Relaxed point defects in MgSiN2 (Pna21)

Each is one defect in a periodic cell, named by the atoms that it adds and removes. Nearby atoms may have rearranged, and its site needn't be the most stable one. Unless it was free, the lattice is the bulk crystal's, which may come from another functional.

Si in place of one N atom (Mg16N31Si17, charge -2, atomic moments summing to 0.4 μB), loosely relaxed in r2SCAN:
64
Lattice="-5.2717 -6.4536 4.9853 5.2717 -6.4536 4.9853 -5.2717 6.4536 4.9853" pbc="T T T"
N -2.058 -1.004 2.003
N 0.554 -2.187 2.063
Si -0.392 -0.771 2.509
N -2.8 -2.601 4.18
N -0.224 -0.602 4.251
N 2.035 -5.463 4.47
N -0.529 -4.19 4.54
N -3.197 -5.371 4.605
N -3.284 0.887 4.692
Si 2.993 -4.046 4.899
Si -4.898 -5.602 4.982
Si 0.38 -5.611 5.003
Si -2.203 -3.991 5.025
Mg 0.488 -2.423 4.951
Mg -2.178 -0.825 4.995
Si -4.974 0.783 5.045
Si -2.284 2.323 4.956
Mg -4.804 3.993 4.961
N 2.775 -3.824 6.598
N -4.997 -5.861 6.692
N 0.326 -5.834 6.725
N -2.155 -3.84 6.749
N -2.488 2.61 6.688
N -5.172 0.716 6.771
Si -4.827 -2.473 6.873
N -2.078 -7.437 6.979
N 0.577 -2.236 7.043
N 0.569 -8.667 7.104
N -7.499 -0.897 7.119
N -1.933 -0.947 7.084
Si 2.295 -8.852 7.449
Si -3.023 -8.847 7.449
Si -0.398 -7.219 7.444
Mg -3.084 -5.579 7.388
Mg -3.165 0.751 7.358
Mg 2.223 -5.674 7.524
Mg -0.308 -4.045 7.466
Si -2.784 -2.413 7.534
Si -0.271 -0.803 7.522
Mg -5.73 2.519 7.463
Si -5.808 -0.687 7.557
Mg -6.016 -4.375 7.681
N -2.875 -9.032 9.167
N -0.344 -7.017 9.163
N -8.155 -2.681 9.181
N -0.138 -0.638 9.242
N -0.647 -10.789 9.318
N -2.738 -2.559 9.28
N -5.626 -0.537 9.291
Mg 0.395 -8.955 9.431
N -3.183 -5.422 9.505
N -0.546 -4.223 9.538
Mg -4.798 -2.415 9.697
N -5.791 -4.233 9.829
Mg -7.545 -0.802 9.893
Mg -2.112 -0.722 9.892
Mg -2.195 -7.249 9.976
Si -4.836 -5.661 10.04
Si -2.223 -4.029 9.99
N -4.902 -5.874 11.744
N -2.374 -3.837 11.706
Mg -5.776 -4.062 12.155
Si -3.014 -8.874 12.443
Mg -3.081 -5.564 12.5

Si in place of one Mg atom (Mg15N32Si17, charge +1, atomic moments summing to 0.5 μB), loosely relaxed in r2SCAN:
64
Lattice="-5.2717 -6.4536 4.9853 5.2717 -6.4536 4.9853 -5.2717 6.4536 4.9853" pbc="T T T"
N -2.049 -1.007 2.006
N 0.587 -2.216 2.057
Si -0.369 -0.803 2.483
N -2.915 -2.621 4.184
N -0.291 -0.608 4.219
N 2.095 -5.404 4.52
N -0.584 -4.232 4.525
N -3.178 1.037 4.528
N -3.191 -5.482 4.555
Mg -4.826 -2.437 4.914
Mg 0.464 -2.423 4.893
Mg -2.212 -0.801 4.941
Si -4.89 0.846 4.937
Mg -4.816 4.029 4.936
Si -4.895 -5.651 4.981
Si 0.426 -5.594 4.969
Si -2.278 -4.043 4.981
Si 3.044 -4.008 4.973
Si -2.247 2.468 4.99
N -5.025 -5.827 6.713
N 0.28 -5.805 6.686
N -2.403 -3.825 6.727
N 2.919 -3.824 6.703
N -5.014 0.633 6.668
N -2.365 2.631 6.712
N 0.614 -8.649 6.828
N -2.045 -7.441 7.014
N -4.721 -2.212 6.968
N 0.583 -2.213 7.002
N -7.313 -0.985 7.05
N -2.085 -1.024 7.098
Si 2.308 -8.87 7.44
Si -0.368 -7.22 7.42
Mg -3.085 -5.671 7.388
Mg 2.219 -5.643 7.401
Mg -5.703 -4.006 7.404
Mg -0.447 -3.994 7.385
Si -5.619 -0.796 7.431
Mg -3.08 0.818 7.403
Mg -5.714 2.438 7.403
Si -2.988 -8.852 7.475
Si -3.077 -2.417 7.467
Si -0.372 -0.825 7.489
N -0.197 -7.069 9.145
N -2.859 -9.036 9.203
N -8.185 -2.611 9.185
N -5.354 -0.637 9.183
N -0.269 -0.627 9.216
N -3.205 -2.639 9.279
N -0.544 -10.675 9.491
N -3.205 -5.493 9.512
N -0.636 -4.193 9.492
N -5.751 -4.178 9.562
Mg -2.141 -7.241 9.903
Mg -7.376 -0.845 9.883
Mg -2.227 -0.779 9.871
Si -4.878 -5.68 9.977
Si -2.327 -4.071 9.982
Si -4.943 -2.409 9.966
N -5.028 -5.854 11.7
N -2.387 -3.865 11.699
Si -3.003 -8.864 12.448
Mg -3.091 -5.676 12.423
Mg -5.711 -4.03 12.375

Si in place of one Mg atom (Mg39N80Si41, charge +2), relaxed in r2SCAN:
160
Lattice="0 12.9072 0 5.2717 6.4536 -9.9705 -10.5435 6.4536 -4.9853" pbc="T T T"
N -5.014 13.538 -13.225
N -2.373 15.512 -13.196
N -5.006 19.94 -13.179
N -2.385 21.977 -13.215
N -4.698 17.113 -12.983
N -2.06 11.896 -12.91
N -4.712 23.601 -12.868
N -2.066 18.325 -12.844
Mg -0.421 15.333 -12.551
Mg -5.712 15.354 -12.579
Si -3.013 10.491 -12.454
Si -5.653 12.124 -12.465
Si -0.375 12.098 -12.456
Mg -3.076 13.682 -12.54
Si -3.045 16.93 -12.5
Si -5.63 18.489 -12.495
Si -0.355 18.534 -12.452
Mg -3.061 20.155 -12.53
Mg -5.719 21.778 -12.542
Mg -0.449 21.79 -12.507
N -2.91 10.286 -10.726
N 2.388 10.307 -10.721
N -0.271 12.313 -10.732
N -5.551 12.388 -10.734
N -3.132 16.727 -10.663
N 2.397 16.75 -10.736
N -5.412 18.496 -10.658
N -0.244 18.731 -10.723
N -0.582 8.671 -10.414
N -3.199 13.906 -10.426
N 2.046 13.924 -10.419
N -0.606 15.176 -10.439
N -3.202 20.338 -10.423
N 2.058 20.372 -10.418
N -5.855 21.473 -10.448
N -5.715 15.39 -10.341
Mg -4.859 10.475 -10.067
Si -2.268 8.868 -9.968
Si 3.006 8.875 -9.969
Mg 0.444 10.482 -10.043
Mg -7.468 12.132 -10.02
Mg -2.193 12.095 -10.026
Mg 3.079 12.126 -10.025
Si 0.355 13.736 -9.976
Si -2.271 15.289 -9.951
Si 3.01 15.326 -9.967
Si -4.775 16.936 -9.987
Mg 0.483 16.93 -10.017
Mg -7.491 18.572 -10.04
Mg -2.165 18.579 -10.046
Mg 3.084 18.575 -10.037
Si -4.858 20.131 -9.952
Si 0.374 20.172 -9.967
Si -7.536 21.752 -9.97
Si -4.858 13.752 -9.948
Si -7.551 15.399 -9.938
N 0.259 7.075 -8.238
N -7.632 9.06 -8.243
N -2.389 9.057 -8.243
N 2.895 9.076 -8.229
N 0.239 13.54 -8.249
N -5.021 13.551 -8.239
N -7.633 15.537 -8.218
N -2.374 15.502 -8.24
N 2.892 15.518 -8.238
N -4.671 17.149 -8.185
N -4.994 19.968 -8.241
N 3.209 5.46 -7.922
N -4.701 10.691 -7.949
N 0.574 10.699 -7.934
N -7.33 11.909 -7.924
N -2.068 11.901 -7.931
N 3.22 11.912 -7.878
N 0.589 17.135 -7.913
N -7.334 18.36 -7.937
N -2.039 18.35 -7.942
Mg -3.054 7.245 -7.527
Mg 2.191 7.255 -7.544
Mg -5.706 8.89 -7.532
Mg -0.447 8.898 -7.546
Si -8.26 10.486 -7.475
Si -3.011 10.486 -7.486
Si 2.25 10.494 -7.473
Si -5.644 12.1 -7.483
Si -0.38 12.108 -7.485
Mg -8.344 13.703 -7.514
Mg -3.077 13.684 -7.512
Mg 2.174 13.711 -7.544
Mg -5.718 15.338 -7.508
Mg -0.43 15.347 -7.521
Si -2.959 16.941 -7.511
Si 2.283 16.945 -7.474
Si -8.29 16.953 -7.461
Si -5.662 18.57 -7.512
Si -0.342 18.555 -7.474
Mg -8.366 20.165 -7.529
N -2.892 10.285 -5.756
N -5.524 12.294 -5.753
N -0.271 12.303 -5.755
N -2.941 16.747 -5.791
N -5.489 18.694 -5.794
N -0.219 5.846 -5.744
N -8.135 10.288 -5.741
N 2.355 10.323 -5.739
N 2.425 16.746 -5.742
N -8.168 16.753 -5.737
N -3.194 7.442 -5.438
N -8.474 7.452 -5.417
N 2.119 7.502 -5.426
N -5.838 8.649 -5.43
N -0.562 8.679 -5.439
N -8.474 13.902 -5.397
N -3.216 13.911 -5.426
N 2.046 13.906 -5.436
N -5.843 15.144 -5.428
N -0.583 15.149 -5.427
Mg -10.094 10.464 -5.12
Mg -4.819 10.466 -5.052
Mg 0.478 4.021 -5.034
Mg -2.168 5.652 -5.047
Si -4.88 7.237 -5.003
Si -10.172 7.265 -4.99
Si 0.398 7.283 -4.981
Si -7.525 8.861 -4.976
Si -2.255 8.865 -4.989
Mg 0.415 10.488 -5.039
Mg -7.449 12.104 -5.029
Mg -2.2 12.108 -5.042
Si -10.167 13.705 -4.96
Si -4.905 13.716 -4.981
Si 0.353 13.72 -4.983
Si -7.538 15.33 -4.972
Si -2.279 15.328 -4.994
Mg -10.102 16.935 -5.025
Mg -4.823 16.917 -4.971
Mg -7.445 18.562 -5.046
N -5.014 7.047 -3.276
N 0.281 7.075 -3.253
N -2.372 9.059 -3.258
N -5.037 13.515 -3.253
N 0.251 13.525 -3.253
N -2.397 15.533 -3.268
N -4.697 4.229 -2.905
N 0.587 4.228 -2.919
N -2.048 5.45 -2.942
N -4.687 10.678 -2.947
N 0.575 10.685 -2.934
N -2.06 11.906 -2.94
Mg -0.461 2.435 -2.566
Mg -3.078 7.241 -2.56
Mg -3.087 13.703 -2.559
Si -3 4.045 -2.48
Si -0.359 5.653 -2.491
Mg -0.443 8.884 -2.533
Si -2.995 10.486 -2.497
Si -0.374 12.1 -2.488
N -0.257 5.846 -0.756
N -0.251 12.293 -0.758
N -0.578 2.22 -0.45
N -0.563 8.669 -0.409

One Mg vacancy (Mg39N80Si40, charge -2), relaxed in r2SCAN:
159
Lattice="0 12.9072 0 5.2717 6.4536 -9.9705 -10.5435 6.4536 -4.9853" pbc="T T T"
N -2.393 15.52 -13.255
N -5.016 19.987 -13.254
N -5.022 13.538 -13.215
N -2.379 21.967 -13.235
N -2.063 11.909 -12.905
N -4.675 17.157 -12.941
N -2.06 18.374 -12.944
N -4.69 23.586 -12.926
Mg -0.438 21.809 -12.555
Si -3.002 10.487 -12.47
Si -5.629 12.095 -12.459
Si -0.364 12.098 -12.478
Mg -3.087 13.717 -12.516
Mg -0.495 15.357 -12.47
Si -0.389 18.567 -12.459
Mg -3.092 20.147 -12.519
Mg -5.71 21.784 -12.5
Mg -5.677 15.407 -12.392
Si -3.003 16.95 -12.449
Si -5.617 18.552 -12.443
N -2.733 16.74 -10.792
N -5.539 18.844 -10.782
N -2.878 10.3 -10.736
N 2.379 10.288 -10.746
N -5.497 12.244 -10.732
N -0.237 12.269 -10.737
N 2.357 16.745 -10.713
N -0.284 18.765 -10.728
N -0.566 8.688 -10.424
N -3.212 13.901 -10.415
N 2.073 13.897 -10.412
N -5.909 15.011 -10.399
N -0.563 15.089 -10.371
N -3.205 20.383 -10.411
N 2.062 20.361 -10.411
N -5.837 21.629 -10.385
Mg -7.446 12.12 -10.052
Si -2.256 8.873 -9.972
Si 3.018 8.869 -9.97
Mg -4.801 10.469 -10.011
Mg 0.457 10.464 -10.026
Mg -2.181 12.123 -10.04
Mg 3.093 12.102 -10.029
Si -4.908 13.702 -9.974
Si 0.385 13.693 -9.958
Si -7.529 15.305 -9.976
Si -2.289 15.339 -9.97
Si 3.001 15.318 -9.961
Mg 0.389 16.929 -10.039
Mg -7.34 18.479 -10.012
Mg -2.289 18.53 -10.025
Mg 3.073 18.562 -10.016
Si -4.906 20.172 -9.977
Si 0.363 20.173 -9.971
Si -7.531 21.775 -9.963
N 0.264 7.074 -8.237
N -7.662 9.064 -8.234
N -2.37 9.07 -8.235
N 2.922 9.065 -8.243
N -4.996 13.498 -8.237
N 0.289 13.495 -8.223
N -7.677 15.515 -8.244
N -2.378 15.519 -8.229
N 2.895 15.508 -8.227
N -5.022 19.978 -8.237
N 3.216 5.445 -7.911
N -4.69 10.676 -7.913
N 0.585 10.67 -7.924
N -7.327 11.901 -7.937
N -2.048 11.898 -7.919
N 3.226 11.885 -7.943
N 0.573 17.139 -7.923
N -7.33 18.347 -7.906
N -2.065 18.365 -7.922
Mg -5.684 15.387 -7.714
N -4.69 17.145 -7.673
Mg -8.35 13.701 -7.556
Mg -0.442 15.325 -7.559
Mg -8.342 20.137 -7.557
Mg -3.095 7.246 -7.542
Mg 2.211 7.258 -7.531
Mg -5.721 8.884 -7.544
Mg -0.44 8.884 -7.529
Si -8.283 10.495 -7.488
Si -3.003 10.49 -7.469
Si 2.284 10.484 -7.48
Si -5.636 12.095 -7.476
Si -0.356 12.081 -7.467
Mg -3.078 13.705 -7.543
Mg 2.227 13.669 -7.505
Si -8.275 16.938 -7.473
Si -3.008 16.943 -7.459
Si 2.263 16.938 -7.474
Si -5.634 18.549 -7.455
Si -0.379 18.555 -7.483
N -0.272 5.842 -5.751
N -8.178 10.305 -5.764
N 2.374 10.274 -5.756
N -5.577 5.901 -5.716
N -2.897 10.306 -5.735
N -5.53 12.285 -5.746
N -0.249 12.273 -5.736
N -8.168 16.747 -5.743
N -2.807 16.749 -5.723
N 2.367 16.741 -5.745
N -8.491 13.917 -5.461
N -5.852 15.114 -5.461
N 2.028 7.446 -5.431
N -8.494 7.464 -5.448
N -3.225 7.471 -5.42
N -5.852 8.709 -5.437
N -0.587 8.683 -5.421
N -3.203 13.905 -5.43
N 2.09 13.881 -5.404
N -0.552 15.1 -5.433
Mg -4.818 16.934 -5.209
Mg 0.429 4.017 -5.066
Mg -7.474 12.121 -5.053
Mg -2.198 5.67 -5.042
Si -10.178 7.274 -4.976
Si -4.924 7.293 -4.968
Si 0.357 7.26 -4.987
Si -7.547 8.881 -4.999
Si -2.275 8.879 -4.976
Mg -10.099 10.472 -5.028
Mg -4.835 10.482 -5.027
Mg 0.469 10.468 -5.034
Mg -2.183 12.116 -5.036
Si -10.175 13.719 -4.999
Si -4.905 13.721 -4.998
Si 0.397 13.694 -4.979
Si -7.528 15.317 -5.003
Si -2.242 15.312 -4.978
Mg -10.099 16.92 -5.049
Mg -7.482 18.574 -5.042
N 0.243 7.07 -3.257
N -5.006 13.527 -3.261
N -5.027 7.099 -3.234
N -2.389 9.071 -3.245
N 0.257 13.511 -3.249
N -2.362 15.507 -3.247
N -4.686 4.242 -2.994
N 0.572 4.236 -2.961
N -2.062 5.454 -2.941
N -4.709 10.686 -2.916
N 0.57 10.684 -2.926
N -2.066 11.899 -2.924
Mg -0.43 2.43 -2.559
Mg -0.449 8.889 -2.558
Si -3.007 4.033 -2.512
Si -0.373 5.644 -2.499
Mg -3.092 7.251 -2.545
Si -3.021 10.489 -2.473
Si -0.373 12.095 -2.479
Mg -3.083 13.7 -2.546
N -0.254 5.835 -0.775
N -0.264 12.293 -0.748
N -0.574 2.222 -0.472
N -0.587 8.68 -0.462

Mg in place of one Si atom (Mg41N80Si39, charge -2), relaxed in r2SCAN:
160
Lattice="0 12.9072 0 5.2717 6.4536 -9.9705 -10.5435 6.4536 -4.9853" pbc="T T T"
N -2.345 15.545 -13.227
N -5.021 19.981 -13.216
N -2.378 21.974 -13.22
N -5.03 13.547 -12.998
N -2.064 11.895 -12.896
N -4.686 17.15 -12.894
N -2.058 18.377 -12.899
N -4.705 23.579 -12.859
Mg -3.101 13.72 -12.565
Mg -5.739 15.34 -12.555
Si -0.382 12.1 -12.465
Mg -0.433 15.346 -12.534
Si -2.994 16.946 -12.464
Si -5.642 18.55 -12.458
Si -0.366 18.563 -12.456
Mg -3.087 20.16 -12.523
Mg -5.731 21.799 -12.517
Mg -0.439 21.801 -12.518
Si -3.014 10.491 -12.45
Si -5.635 12.122 -12.393
N -2.889 10.29 -10.716
N 2.247 10.336 -10.726
N -0.28 12.303 -10.733
N 2.346 16.736 -10.733
N -2.887 16.754 -10.727
N -5.535 18.742 -10.725
N -0.261 18.753 -10.724
N -5.553 12.237 -10.637
N -0.588 8.671 -10.408
N -3.211 13.912 -10.397
N 2.058 13.901 -10.411
N -5.855 15.133 -10.397
N -0.576 15.134 -10.418
N -3.221 20.363 -10.412
N 2.054 20.379 -10.406
N -5.857 21.571 -10.415
Si -2.27 8.864 -9.963
Si 2.988 8.938 -9.989
Mg -4.83 10.448 -10.011
Mg 0.382 10.489 -10.001
Mg -7.482 12.097 -10.019
Mg -2.214 12.126 -10.044
Mg 3.077 12.091 -10.035
Si -4.912 13.705 -9.978
Si 0.365 13.719 -9.974
Si -7.538 15.322 -9.962
Si -2.267 15.322 -9.972
Si 2.998 15.326 -9.971
Mg -4.828 16.917 -10.041
Mg 0.437 16.931 -10.03
Mg -7.469 18.563 -10.017
Mg -2.192 18.571 -10.031
Mg 3.111 18.562 -10.003
Si -4.911 20.166 -9.963
Si 0.38 20.174 -9.963
Si -7.545 21.768 -9.958
N 0.259 7.066 -8.231
N -7.645 9.066 -8.238
N -2.378 9.059 -8.232
N 2.844 9.082 -8.239
N -5.01 13.531 -8.23
N 0.25 13.528 -8.241
N -7.649 15.503 -8.231
N -2.368 15.527 -8.238
N 2.879 15.513 -8.237
N -5.013 19.979 -8.233
N 3.204 5.438 -7.879
N -4.693 10.679 -7.909
N 0.556 10.694 -7.901
N -7.329 11.91 -7.913
N -2.067 11.906 -7.928
N 3.208 11.907 -7.918
N -4.687 17.138 -7.928
N 0.569 17.134 -7.92
N -7.316 18.337 -7.933
N -2.057 18.362 -7.923
Mg -3.083 13.71 -7.554
Mg -3.082 7.244 -7.523
Mg 2.217 7.249 -7.55
Mg -5.722 8.884 -7.498
Mg -0.438 8.88 -7.534
Si -8.267 10.488 -7.465
Si -3.004 10.488 -7.473
Si 2.255 10.493 -7.471
Si -5.636 12.104 -7.478
Si -0.381 12.11 -7.473
Mg -8.358 13.697 -7.529
Mg 2.184 13.696 -7.534
Mg -5.718 15.343 -7.547
Mg -0.443 15.342 -7.528
Si -8.286 16.936 -7.489
Si -3 16.947 -7.478
Si 2.261 16.941 -7.467
Si -5.638 18.55 -7.472
Si -0.366 18.551 -7.471
Mg -8.353 20.142 -7.489
N -0.262 12.306 -5.75
N -8.163 16.743 -5.752
N -5.482 5.84 -5.749
N -0.253 5.833 -5.74
N -8.121 10.303 -5.742
N -2.865 10.297 -5.749
N 2.38 10.296 -5.743
N -5.515 12.303 -5.743
N 2.361 16.729 -5.739
N -2.882 16.752 -5.749
N -8.227 7.439 -5.479
N -3.181 7.448 -5.42
N 2.057 7.455 -5.427
N -5.739 8.737 -5.397
N -0.571 8.67 -5.436
N -8.484 13.909 -5.419
N -3.209 13.922 -5.445
N 2.054 13.903 -5.426
N -5.846 15.134 -5.43
N -0.577 15.13 -5.422
Mg 0.441 10.475 -5.074
Mg -2.19 12.125 -5.058
Mg -4.818 16.929 -5.052
Mg 0.442 4.012 -5.03
Mg -2.184 5.655 -5.032
Mg -10.161 7.274 -5.003
Si -4.878 7.276 -4.979
Si 0.373 7.262 -4.979
Si -7.467 8.853 -4.999
Si -2.254 8.87 -4.978
Mg -10.072 10.468 -5.043
Mg -4.788 10.506 -5.031
Mg -7.448 12.114 -5.041
Si -10.18 13.717 -4.978
Si -4.892 13.727 -4.982
Si 0.366 13.713 -4.956
Si -7.538 15.328 -4.983
Si -2.266 15.329 -4.976
Mg -10.098 16.928 -5.004
Mg -7.439 18.569 -5.048
N -2.401 15.528 -3.253
N -5.007 7.066 -3.249
N 0.248 7.072 -3.248
N -2.382 9.061 -3.248
N -5.003 13.531 -3.25
N 0.243 13.505 -3.237
N -4.714 4.241 -2.965
N 0.597 10.662 -3.019
N -2.084 11.888 -3.001
N 0.594 4.241 -2.947
N -2.057 5.442 -2.928
N -4.701 10.696 -2.93
Mg -0.458 2.44 -2.511
Si -3.036 4.042 -2.479
Si -0.365 5.637 -2.483
Mg -3.075 7.242 -2.545
Mg -0.439 8.906 -2.543
Si -3.01 10.498 -2.492
Si -0.389 12.041 -2.48
Mg -3.053 13.693 -2.529
N -0.252 5.841 -0.755
N -0.346 12.086 -0.815
N -0.677 2.442 -0.499
N -0.581 8.67 -0.436
